Relaxed structures: Cmcm BaZnOS(010) on Pm-3m BaSnO3(100)

2 cells of BaZnOS(010) on 3 of BaSnO3(100), with [100] along [010]; the film is strained by +4.9% and +1.5% in the plane and −2.8% along its normal. The learned potential PET-MAD placed the film on the substrate, for up to three pairs of terminations. DFT then relaxed up to 6 Å on each side of the interface, with the rest of the substrate held and the rest of the film rigid, and the same atoms of each slab alone.

The interface (27 Ba, 57 O, 12 S, 15 Sn and 12 Zn atoms), relaxed in r2SCAN+rVV10:
123
Lattice="4.1233 0 0 0 12.3698 0 0 0 51.2" pbc="T T F"
O 2.059 2.06 6.617
O 2.059 6.183 6.617
O 2.059 10.307 6.617
Ba 0.001 -0.001 6.741
Ba 0.001 4.122 6.741
Ba 0.001 8.245 6.741
O 0 2.06 8.677
Sn 2.061 2.059 8.656
O 2.062 4.122 8.678
O 0 6.183 8.677
Sn 2.061 6.183 8.656
O 2.062 8.245 8.678
O 0 10.306 8.677
Sn 2.061 10.306 8.656
O 2.062 12.368 8.678
O 2.061 2.062 10.727
O 2.061 6.185 10.727
O 2.061 10.309 10.727
Ba 4.121 4.12 10.756
Ba 4.121 8.244 10.756
Ba 4.121 12.367 10.756
O 2.062 0 12.79
O 0 2.062 12.79
Sn 2.062 2.062 12.79
O 2.062 4.123 12.79
O 0 6.185 12.79
Sn 2.062 6.185 12.79
O 2.062 8.246 12.79
O 0 10.308 12.79
Sn 2.062 10.308 12.79
Ba 0 0 14.852
O 2.062 2.062 14.852
Ba 0 4.123 14.852
O 2.062 6.185 14.852
Ba 0 8.246 14.852
O 2.062 10.308 14.852
O 2.062 0 16.913
O 0 2.062 16.913
Sn 2.062 2.062 16.913
O 2.062 4.123 16.913
O 0 6.185 16.913
Sn 2.062 6.185 16.913
O 2.062 8.246 16.913
O 0 10.308 16.913
Sn 2.062 10.308 16.913
Ba 0 0 18.975
O 2.062 2.062 18.975
Ba 0 4.123 18.975
O 2.062 6.185 18.975
Ba 0 8.246 18.975
O 2.062 10.308 18.975
O 2.061 0.019 21.034
Sn 2.053 2.081 21.043
O 2.056 4.123 21.002
Sn 2.053 6.165 21.043
O 2.061 8.228 21.034
O 0.004 10.308 21.011
Sn 2.065 10.308 21.008
O 4.114 2.058 21.053
O 4.114 6.189 21.053
O 2.08 10.308 23.032
Ba 0.005 0.067 23.069
O 2.027 2.195 23.131
O 2.027 6.051 23.131
Ba 0.005 8.18 23.07
Ba 4.094 4.123 23.195
O 2.084 8.307 24.835
O 2.084 12.31 24.835
Sn 2.113 10.308 25.022
O 4.08 2.061 25.076
O 4.08 6.186 25.076
Sn 2.024 2.019 25.193
Sn 2.024 6.228 25.193
O 2.014 4.123 25.668
O 0.051 10.308 25.677
S 1.761 1.087 27.605
S 1.764 7.161 27.604
Ba 1.707 4.123 28.399
Ba 1.46 10.307 28.429
Zn 3.802 1.055 28.624
Zn 3.805 7.179 28.624
O 3.805 5.635 29.833
O 3.794 8.779 29.774
O 3.782 11.81 29.755
O 3.805 2.583 29.854
Zn 3.718 10.302 31.021
Ba 1.731 1.062 31.146
Zn 3.789 4.117 31.058
Ba 1.731 7.183 31.145
S 1.729 4.123 32.229
S 1.685 10.307 32.172
S 3.776 1.03 33.659
S 3.776 7.215 33.659
Ba 3.776 4.121 34.723
Ba 3.776 10.306 34.723
Zn 1.714 1.029 34.824
Zn 1.714 7.214 34.824
O 1.712 5.664 36.044
O 1.712 11.848 36.044
O 1.716 2.57 36.057
O 1.716 8.754 36.057
Zn 1.714 4.121 37.274
Zn 1.714 10.306 37.274
Ba 3.776 1.029 37.374
Ba 3.776 7.214 37.374
S 3.776 4.123 38.44
S 3.776 10.308 38.44
S 1.714 1.03 39.901
S 1.714 7.215 39.901
Zn 3.776 1.029 41.026
Ba 1.719 4.125 40.996
Zn 3.776 7.213 41.026
Ba 1.719 10.31 40.996
O 3.774 2.531 42.298
O 3.769 5.698 42.283
O 3.774 8.716 42.298
O 3.769 11.883 42.283
Ba 1.716 1.028 43.507
Zn 3.773 4.119 43.534
Ba 1.716 7.213 43.507
Zn 3.773 10.304 43.534
S 1.713 4.125 44.608
S 1.713 10.31 44.608

The strained slab of Cmcm BaZnOS(010) alone (12 Ba, 12 O, 12 S and 12 Zn atoms), relaxed in r2SCAN+rVV10:
48
Lattice="4.1233 0 0 0 12.3698 0 0 0 30.24" pbc="T T F"
S 1.668 1.027 6.566
S 1.668 7.212 6.566
Zn 3.73 1.021 7.627
Zn 3.73 7.207 7.627
Ba 1.67 4.119 7.659
Ba 1.67 10.303 7.659
O 3.729 2.601 8.887
O 3.73 5.612 8.87
O 3.729 8.786 8.887
O 3.73 11.797 8.87
Zn 3.731 4.114 10.147
Zn 3.731 10.299 10.147
Ba 1.669 1.027 10.173
Ba 1.669 7.212 10.173
S 1.669 4.12 11.277
S 1.669 10.305 11.277
S 3.731 1.027 12.722
S 3.731 7.212 12.722
Ba 3.731 4.118 13.786
Ba 3.731 10.303 13.786
Zn 1.669 1.026 13.887
Zn 1.669 7.211 13.887
O 1.671 2.567 15.12
O 1.667 5.661 15.107
O 1.671 8.751 15.12
O 1.667 11.845 15.107
Zn 1.669 4.118 16.337
Zn 1.669 10.303 16.337
Ba 3.73 1.026 16.437
Ba 3.73 7.211 16.437
S 3.731 4.12 17.502
S 3.731 10.305 17.502
S 1.669 1.027 18.964
S 1.669 7.212 18.964
Zn 3.731 1.026 20.089
Ba 1.673 4.122 20.059
Zn 3.731 7.21 20.089
Ba 1.673 10.307 20.059
O 3.724 5.695 21.346
O 3.724 11.88 21.346
O 3.729 2.528 21.36
O 3.729 8.713 21.36
Ba 1.671 1.026 22.57
Zn 3.728 4.116 22.597
Ba 1.671 7.21 22.57
Zn 3.728 10.301 22.597
S 1.667 4.122 23.671
S 1.667 10.307 23.671

The interface (27 Ba, 57 O, 12 S, 15 Sn and 12 Zn atoms), relaxed in r2SCAN+rVV10:
123
Lattice="4.1233 0 0 0 12.3698 0 0 0 51.2" pbc="T T F"
Sn 2.06 2.06 6.536
O 4.122 2.059 6.517
O 2.064 4.122 6.517
Sn 2.06 6.184 6.536
O 4.122 6.182 6.517
O 2.064 8.245 6.517
Sn 2.06 10.307 6.536
O 4.122 10.306 6.517
O 2.064 12.368 6.517
Ba 4.122 4.12 8.508
Ba 4.122 8.243 8.508
Ba 4.122 12.366 8.508
O 2.062 2.061 8.562
O 2.062 6.184 8.562
O 2.062 10.307 8.562
O 0.001 2.061 10.618
Sn 2.062 2.06 10.623
O 2.064 4.122 10.618
O 0.001 6.185 10.618
Sn 2.062 6.183 10.623
O 2.064 8.245 10.618
O 0.001 10.308 10.618
Sn 2.062 10.306 10.623
O 2.064 12.368 10.618
Ba 0 0 12.678
O 2.062 2.062 12.678
Ba 0 4.123 12.678
O 2.062 6.185 12.678
Ba 0 8.246 12.678
O 2.062 10.308 12.678
O 2.062 0 14.74
O 0 2.062 14.74
Sn 2.062 2.062 14.74
O 2.062 4.123 14.74
O 0 6.185 14.74
Sn 2.062 6.185 14.74
O 2.062 8.246 14.74
O 0 10.308 14.74
Sn 2.062 10.308 14.74
Ba 0 0 16.802
O 2.062 2.062 16.802
Ba 0 4.123 16.802
O 2.062 6.185 16.802
Ba 0 8.246 16.802
O 2.062 10.308 16.802
O 2.062 0 18.863
O 0 2.062 18.863
Sn 2.062 2.062 18.863
O 2.062 4.123 18.863
O 0 6.185 18.863
Sn 2.062 6.185 18.863
O 2.062 8.246 18.863
O 0 10.308 18.863
Sn 2.062 10.308 18.863
O 2.053 1.992 20.896
Ba 4.119 4.125 20.864
O 2.054 6.259 20.897
Ba 4.123 8.289 20.926
Ba 4.123 12.33 20.925
O 2.067 10.308 20.977
O 2.057 4.127 22.781
O 4.11 2.048 22.905
Sn 2.051 2.073 22.935
Sn 2.051 6.179 22.939
O 4.11 6.205 22.908
O 2.078 8.264 23.07
O 0.015 10.311 23.12
Sn 2.076 10.312 23.145
O 2.077 12.358 23.061
Ba 4.106 4.125 24.797
O 2.01 2.213 24.934
O 2.011 6.038 24.941
Ba 0.026 0.15 24.959
Ba 0.027 8.105 24.964
O 2.092 10.321 25.283
S 2.734 1.148 27.748
S 2.777 7.164 27.765
Ba 2.545 10.35 28.296
Zn 0.663 0.98 28.805
Ba 2.71 4.128 28.847
Zn 0.702 7.115 28.828
O 0.61 11.56 29.638
O 0.676 5.42 29.892
O 0.74 8.571 30.132
O 0.685 2.419 30.182
Zn 0.645 10.25 31.098
Ba 2.745 1.014 31.334
Zn 0.672 4.041 31.306
Ba 2.769 7.303 31.335
S 2.724 10.373 32.321
S 2.737 4.151 32.408
S 0.681 1.067 33.849
S 0.681 7.251 33.849
Ba 0.681 4.158 34.913
Ba 0.681 10.343 34.913
Zn 2.742 1.065 35.013
Zn 2.742 7.25 35.013
O 2.744 2.606 36.247
O 2.74 5.7 36.234
O 2.744 8.791 36.247
O 2.74 11.885 36.234
Zn 2.742 4.158 37.464
Zn 2.742 10.343 37.464
Ba 0.68 1.066 37.564
Ba 0.68 7.25 37.564
S 0.68 4.16 38.629
S 0.68 10.344 38.629
S 2.742 1.067 40.091
S 2.742 7.251 40.091
Zn 0.681 1.065 41.216
Ba 2.747 4.161 41.186
Zn 0.681 7.25 41.216
Ba 2.747 10.346 41.186
O 0.679 2.568 42.487
O 0.674 5.735 42.473
O 0.679 8.753 42.487
O 0.674 11.919 42.473
Ba 2.744 1.065 43.697
Zn 0.678 4.156 43.724
Ba 2.744 7.25 43.697
Zn 0.678 10.341 43.724
S 2.741 4.162 44.798
S 2.741 10.346 44.798
